Relaxed structures: F-43m InP(111)B on R3m Sb2TeSe2(0001)

4 cells of InP(111)B on 4 of Sb2TeSe2(0001), with [01-1] along [1-210]; the film is strained by −1.2% and −1.2% in the plane and +0.8% along its normal. The learned potential PET-MAD placed the film on the substrate, for up to three pairs of terminations. DFT then relaxed up to 6 Å on each side of the interface, with the rest of the substrate held and the rest of the film rigid, and the same atoms of each slab alone.

The strained slab of F-43m InP(111)B alone (28 In and 28 P atoms), relaxed in r2SCAN+rVV10:
56
Lattice="8.227 0 0 -4.1135 7.1247 0 0 0 35.84" pbc="T T F"
In 4.121 2.37 6.921
P 8.214 0.005 7.948
P 4.103 0.131 8.225
P 2.171 3.493 8.212
P 6.051 3.505 8.225
In 0.002 4.748 8.755
In 1.89 1.097 9.161
In 6.319 1.101 9.167
In 4.106 4.936 9.161
P -0.009 4.754 11.448
P 2.044 1.192 11.679
P 6.161 1.191 11.685
P 4.103 4.757 11.679
In -0.01 2.38 12.496
In 4.103 2.38 12.496
In -2.067 5.942 12.496
In 2.046 5.942 12.496
P -0.01 2.38 15.043
P 4.103 2.38 15.043
P -2.067 5.942 15.043
P 2.046 5.942 15.043
In 4.103 0.005 15.921
In 8.217 0.005 15.921
In 2.046 3.567 15.921
In 6.16 3.567 15.921
P 4.103 0.005 18.468
P 8.217 0.005 18.468
P 2.046 3.567 18.468
P 6.16 3.567 18.468
In 2.046 1.192 19.347
In 6.16 1.192 19.347
In -0.01 4.755 19.347
In 4.103 4.755 19.347
P 2.046 1.192 21.894
P 6.16 1.192 21.894
P -0.01 4.755 21.894
P 4.103 4.755 21.894
In -0.01 2.38 22.772
In 4.103 2.38 22.772
In -2.067 5.942 22.772
In 2.046 5.942 22.772
P -0.005 2.398 25.306
P 4.107 2.385 25.332
P -2.053 5.943 25.306
P 2.042 5.945 25.306
In -0.005 0.013 26.132
In -2.046 3.583 26.227
In 2.035 3.585 26.227
In -0.006 7.116 26.23
P 0 0.014 28.737
P -1.785 3.733 28.812
P 1.782 3.738 28.811
P -0.006 6.829 28.816
In 2.206 1.295 28.938
In 6.016 1.288 28.936
In 4.112 4.586 28.937

The interface (28 In, 28 P, 24 Sb, 24 Se and 12 Te atoms), relaxed in r2SCAN+rVV10:
116
Lattice="8.227 0 0 -4.1135 7.1247 0 0 0 67.2" pbc="T T F"
Se 0.005 2.375 7.117
Se 4.119 2.375 7.117
Se -2.052 5.937 7.117
Se 2.062 5.937 7.117
Sb 0.002 -0.001 8.612
Sb 4.116 -0.001 8.612
Sb -2.054 3.562 8.612
Sb 2.059 3.562 8.612
Se 2.062 1.19 10.443
Se 6.176 1.19 10.443
Se 0.006 4.752 10.443
Se 4.119 4.752 10.443
Sb 0 2.375 12.292
Sb 4.113 2.375 12.292
Sb -2.057 5.937 12.292
Sb 2.057 5.937 12.292
Te 0 0 14.061
Te 4.114 0 14.061
Te -2.057 3.562 14.061
Te 2.057 3.562 14.061
Se 2.057 1.188 17.049
Se 6.17 1.188 17.049
Se 0 4.75 17.049
Se 4.114 4.75 17.049
Sb 0 2.375 18.556
Sb 4.113 2.375 18.556
Sb -2.057 5.937 18.556
Sb 2.057 5.937 18.556
Se 0 0 20.363
Se 4.114 0 20.363
Se -2.057 3.562 20.363
Se 2.057 3.562 20.363
Sb 2.057 1.188 22.21
Sb 6.17 1.188 22.21
Sb 0 4.75 22.21
Sb 4.114 4.75 22.21
Te 0 2.375 23.98
Te 4.113 2.375 23.98
Te -2.057 5.937 23.98
Te 2.057 5.937 23.98
Se 0 0 26.968
Se 4.114 0 26.968
Se -2.057 3.562 26.968
Se 2.057 3.562 26.968
Sb 2.057 1.188 28.475
Sb 6.17 1.188 28.475
Sb 0 4.75 28.475
Sb 4.114 4.75 28.475
Se -0.021 2.388 30.286
Se 4.137 2.39 30.279
Se -2.057 5.911 30.28
Se 2.059 5.938 30.259
Sb 4.116 0 32.147
Sb -2.057 3.563 32.123
Sb 2.057 3.568 32.161
Sb 4.109 7.124 32.162
Te 2.049 1.194 33.91
Te 6.159 1.176 33.917
Te 0.005 4.769 33.915
Te 4.093 4.764 33.925
P 4.164 2.432 36.649
P -2.065 5.893 36.649
P -0.074 2.438 36.655
In 0.334 0.222 37.756
In 3.75 0.229 37.761
In 2.049 3.193 37.755
In -2.07 3.589 37.75
P 4.139 0.009 40.272
P 8.2 0.014 40.273
P -2.064 3.59 40.298
P 2.052 3.615 40.272
In 2.058 1.211 41.148
In 6.17 1.233 41.159
In -0.019 4.763 41.159
In 4.124 4.768 41.16
P 2.048 1.216 43.705
P 6.161 1.216 43.705
P -0.009 4.778 43.705
P 4.105 4.778 43.705
In -0.009 2.403 44.584
In 4.105 2.403 44.584
In -2.066 5.966 44.584
In 2.048 5.966 44.584
P -0.009 2.403 47.131
P 4.105 2.403 47.131
P -2.066 5.966 47.131
P 2.048 5.966 47.131
In -0.009 0.028 48.009
In 4.105 0.028 48.009
In -2.066 3.591 48.009
In 2.048 3.591 48.009
P -0.009 0.028 50.556
P 4.105 0.028 50.556
P -2.066 3.591 50.556
P 2.048 3.591 50.556
In 2.048 1.216 51.434
In 6.161 1.216 51.434
In -0.009 4.778 51.434
In 4.105 4.778 51.434
P 2.048 1.216 53.981
P 6.161 1.216 53.981
P -0.009 4.778 53.981
P 4.105 4.778 53.981
In -0.009 2.403 54.776
In 4.105 2.404 54.773
In -2.066 5.966 54.774
In 2.046 5.966 55.101
P 0.02 2.393 57.296
P 4.077 2.389 57.292
P -2.066 6.012 57.293
In -2.067 3.601 57.608
P 2.048 5.966 57.901
In 0.185 0.149 58.513
In 3.91 0.145 58.511
In 2.05 3.363 58.512
P 2.049 1.216 60.106

The strained slab of F-43m InP(111)B alone (28 In and 28 P atoms), relaxed in r2SCAN+rVV10:
56
Lattice="8.227 0 0 -4.1135 7.1247 0 0 0 38.4" pbc="T T F"
P 4.189 2.441 7.475
P -0.067 2.451 7.471
P -2.044 5.893 7.473
In 0.407 0.264 8.583
In 3.724 0.261 8.592
In 2.062 3.136 8.584
In -2.053 3.597 8.595
P 4.154 0.013 11.1
P 8.199 0.016 11.094
P -2.053 3.597 11.141
P 2.061 3.634 11.094
In 2.064 1.22 11.972
In 6.178 1.242 11.989
In -0.012 4.771 11.989
In 4.136 4.774 11.989
P 2.059 1.223 14.534
P 6.172 1.223 14.534
P 0.002 4.785 14.534
P 4.115 4.785 14.534
In 0.002 2.41 15.412
In 4.115 2.41 15.412
In -2.055 5.973 15.412
In 2.059 5.973 15.412
P 0.002 2.41 17.959
P 4.115 2.41 17.959
P -2.055 5.973 17.959
P 2.059 5.973 17.959
In 0.002 0.036 18.837
In 4.115 0.036 18.837
In -2.055 3.598 18.837
In 2.059 3.598 18.837
P 0.002 0.036 21.385
P 4.115 0.036 21.385
P -2.055 3.598 21.385
P 2.059 3.598 21.385
In 2.059 1.223 22.263
In 6.172 1.223 22.263
In 0.002 4.785 22.263
In 4.115 4.785 22.263
P 2.059 1.223 24.81
P 6.172 1.223 24.81
P 0.002 4.785 24.81
P 4.115 4.785 24.81
In 0.001 2.41 25.605
In 4.115 2.411 25.601
In -2.056 5.973 25.602
In 2.057 5.973 25.93
P 0.03 2.401 28.124
P 4.088 2.396 28.12
P -2.056 6.019 28.121
In -2.056 3.608 28.437
P 2.059 5.973 28.73
In 0.196 0.156 29.341
In 3.921 0.152 29.34
In 2.061 3.37 29.34
P 2.06 1.223 30.935
